Relaxed structures: R-3m KTbS2(10-14) on Pm-3m SrTiO3(110)

2 cells of KTbS2(10-14) on 3 of SrTiO3(110), with [1-210] along [001]; the film is strained by −3.4% and −4.2% in the plane and +1.6% along its normal. The learned potential PET-MAD placed the film on the substrate, for up to three pairs of terminations. DFT then relaxed up to 6 Å on each side of the interface, with the rest of the substrate held and the rest of the film rigid, and the same atoms of each slab alone.

The interface (14 K, 63 O, 28 S, 21 Sr, 14 Tb and 21 Ti atoms), relaxed in r2SCAN+rVV10:
161
Lattice="3.902 0 0 0 16.5547 0 0 0 53.76" pbc="T T F"
O 1.954 4.438 7.288
O 1.954 9.956 7.288
O 1.954 15.475 7.288
O 0.002 2.602 8.194
O 0.002 8.12 8.194
O 0.002 13.638 8.194
Ti 1.952 3.034 8.316
Ti 1.952 8.552 8.316
Ti 1.952 14.07 8.316
Sr 0.001 0.075 8.37
Sr 0.001 5.593 8.37
Sr 0.001 11.111 8.37
O 1.952 1.203 9.607
O 1.952 6.721 9.607
O 1.952 12.239 9.607
O 1.95 3.964 9.867
O 1.95 9.482 9.867
O 1.95 15.001 9.867
Ti 1.953 0.065 11.094
Sr 0.001 2.793 11.14
O 0 5.502 11.102
Ti 1.953 5.583 11.094
Sr 0.001 8.312 11.14
O 0 11.02 11.102
Ti 1.953 11.102 11.094
Sr 0.001 13.83 11.14
O 0 16.538 11.102
O 1.951 1.38 12.487
O 1.951 4.139 12.487
O 1.951 6.898 12.487
O 1.951 9.657 12.487
O 1.951 12.416 12.487
O 1.951 15.175 12.487
Sr 0 0 13.866
O 0 2.759 13.866
Ti 1.951 2.759 13.866
Sr 0 5.518 13.866
O 0 8.277 13.866
Ti 1.951 8.277 13.866
Sr 0 11.037 13.866
O 0 13.796 13.866
Ti 1.951 13.796 13.866
O 1.951 1.38 15.246
O 1.951 4.139 15.246
O 1.951 6.898 15.246
O 1.951 9.657 15.246
O 1.951 12.416 15.246
O 1.951 15.175 15.246
O 0 0 16.625
Ti 1.951 0 16.625
Sr 0 2.759 16.625
O 0 5.518 16.625
Ti 1.951 5.518 16.625
Sr 0 8.277 16.625
O 0 11.037 16.625
Ti 1.951 11.037 16.625
Sr 0 13.796 16.625
O 1.951 1.38 18.005
O 1.951 4.139 18.005
O 1.951 6.898 18.005
O 1.951 9.657 18.005
O 1.951 12.416 18.005
O 1.951 15.175 18.005
Sr 0 0 19.384
O 0 2.759 19.384
Ti 1.951 2.759 19.384
Sr 0 5.518 19.384
O 0 8.277 19.384
Ti 1.951 8.277 19.384
Sr 0 11.037 19.384
O 0 13.796 19.384
Ti 1.951 13.796 19.384
O 1.953 4.177 20.659
O 1.951 9.707 20.688
O 1.952 15.188 20.712
O 1.951 1.394 20.842
O 1.953 6.95 20.844
O 1.952 12.476 20.886
Sr 3.899 8.32 21.98
Sr 3.899 2.769 22.072
O 0.005 5.5 22.083
Sr 3.9 13.79 22.108
O 0.002 16.467 22.147
Ti 1.944 0.016 22.157
Ti 1.932 5.504 22.15
O 0.003 11.031 22.154
Ti 1.937 11.095 22.221
O 1.952 3.855 23.214
O 1.952 9.409 23.279
O 1.952 14.88 23.393
O 1.952 1.052 23.705
O 1.952 6.468 23.777
O 1.949 12.064 23.846
O 0.001 2.662 24.646
O 0 8.043 24.626
Ti 1.95 8.227 24.615
Ti 1.95 2.902 24.761
Sr 3.902 0.047 24.934
Ti 1.955 13.941 24.918
Sr 3.901 5.479 25.119
O 3.897 13.556 25.061
Sr 3.899 10.798 25.155
O 1.95 4.25 25.886
O 1.948 15.368 26.047
O 1.949 9.277 26.065
S 3.896 1.602 27.579
S 3.897 6.58 28.245
Tb 1.947 8.581 28.22
S 3.898 10.404 28.248
Tb 1.946 16.381 28.201
K 1.946 4.034 28.388
K 1.946 12.522 28.551
S 3.897 14.632 28.659
S 1.945 0.186 30.998
S 1.945 8.427 31.031
Tb 3.895 6.589 31.2
K 3.896 2.421 31.257
Tb 3.895 14.88 31.33
K 3.896 10.715 31.362
S 1.944 4.717 31.464
S 1.944 13.005 31.567
S 3.894 6.65 34.068
S 3.894 14.928 34.068
K 1.943 0.663 34.274
Tb 1.943 4.802 34.274
K 1.943 8.94 34.274
Tb 1.943 13.079 34.274
S 3.893 2.951 34.483
S 3.893 11.229 34.483
S 1.944 4.843 37.059
S 1.944 13.12 37.059
Tb 3.894 2.994 37.265
K 3.894 7.133 37.265
Tb 3.894 11.272 37.265
K 3.894 15.41 37.265
S 1.942 1.144 37.474
S 1.942 9.421 37.474
S 3.894 3.036 40.05
S 3.894 11.313 40.05
Tb 1.943 1.187 40.256
K 1.943 5.326 40.256
Tb 1.943 9.464 40.256
K 1.943 13.603 40.256
S 3.893 7.614 40.465
S 3.893 15.891 40.465
S 1.944 1.234 43.035
S 1.944 9.511 43.035
Tb 3.894 7.686 43.245
Tb 3.894 15.963 43.245
K 3.896 3.485 43.27
S 1.942 5.79 43.347
K 3.896 11.762 43.27
S 1.942 14.068 43.347
Tb 1.943 5.723 46.003
S 3.896 7.624 46.012
Tb 1.943 14.001 46.003
S 3.896 15.901 46.012
S 3.895 3.998 46.447
S 3.895 12.276 46.447
K 1.948 1.659 46.491
K 1.948 9.936 46.491

The strained slab of R-3m KTbS2(10-14) alone (14 K, 28 S and 14 Tb atoms), relaxed in r2SCAN+rVV10:
56
Lattice="3.902 0 0 0 16.5547 0 0 0 32" pbc="T T F"
S 3.889 1.985 6.8
K 1.939 4.32 6.759
S 3.889 10.262 6.8
K 1.938 12.597 6.762
S 3.889 6.621 7.246
S 3.889 14.898 7.247
Tb 1.938 0.248 7.256
Tb 1.938 8.525 7.256
S 1.938 0.196 9.905
S 1.938 8.473 9.905
K 3.889 2.492 10
Tb 3.889 6.565 10.021
K 3.889 10.77 9.998
Tb 3.889 14.843 10.021
S 1.938 4.735 10.223
S 1.938 13.012 10.223
S 3.889 6.645 12.805
S 3.889 14.922 12.805
K 1.938 0.657 13.011
Tb 1.937 4.796 13.011
K 1.938 8.935 13.011
Tb 1.937 13.074 13.011
S 3.887 2.946 13.221
S 3.887 11.223 13.221
S 1.938 4.838 15.796
S 1.938 13.115 15.796
Tb 3.888 2.989 16.003
K 3.889 7.127 16.003
Tb 3.888 11.266 16.003
K 3.889 15.405 16.003
S 1.936 1.138 16.212
S 1.936 9.416 16.212
S 3.889 3.03 18.788
S 3.889 11.308 18.788
Tb 1.937 1.182 18.994
K 1.938 5.32 18.994
Tb 1.937 9.459 18.994
K 1.938 13.598 18.994
S 3.887 7.609 19.203
S 3.887 15.886 19.203
S 1.938 1.228 21.773
S 1.938 9.505 21.773
K 3.89 3.479 22.008
Tb 3.888 7.68 21.982
K 3.89 11.757 22.008
Tb 3.888 15.958 21.982
S 1.937 5.785 22.085
S 1.937 14.062 22.085
Tb 1.938 5.718 24.741
S 3.89 7.618 24.75
Tb 1.938 13.995 24.741
S 3.89 15.896 24.75
K 1.942 1.653 25.228
S 3.89 3.993 25.185
K 1.942 9.93 25.228
S 3.89 12.27 25.185
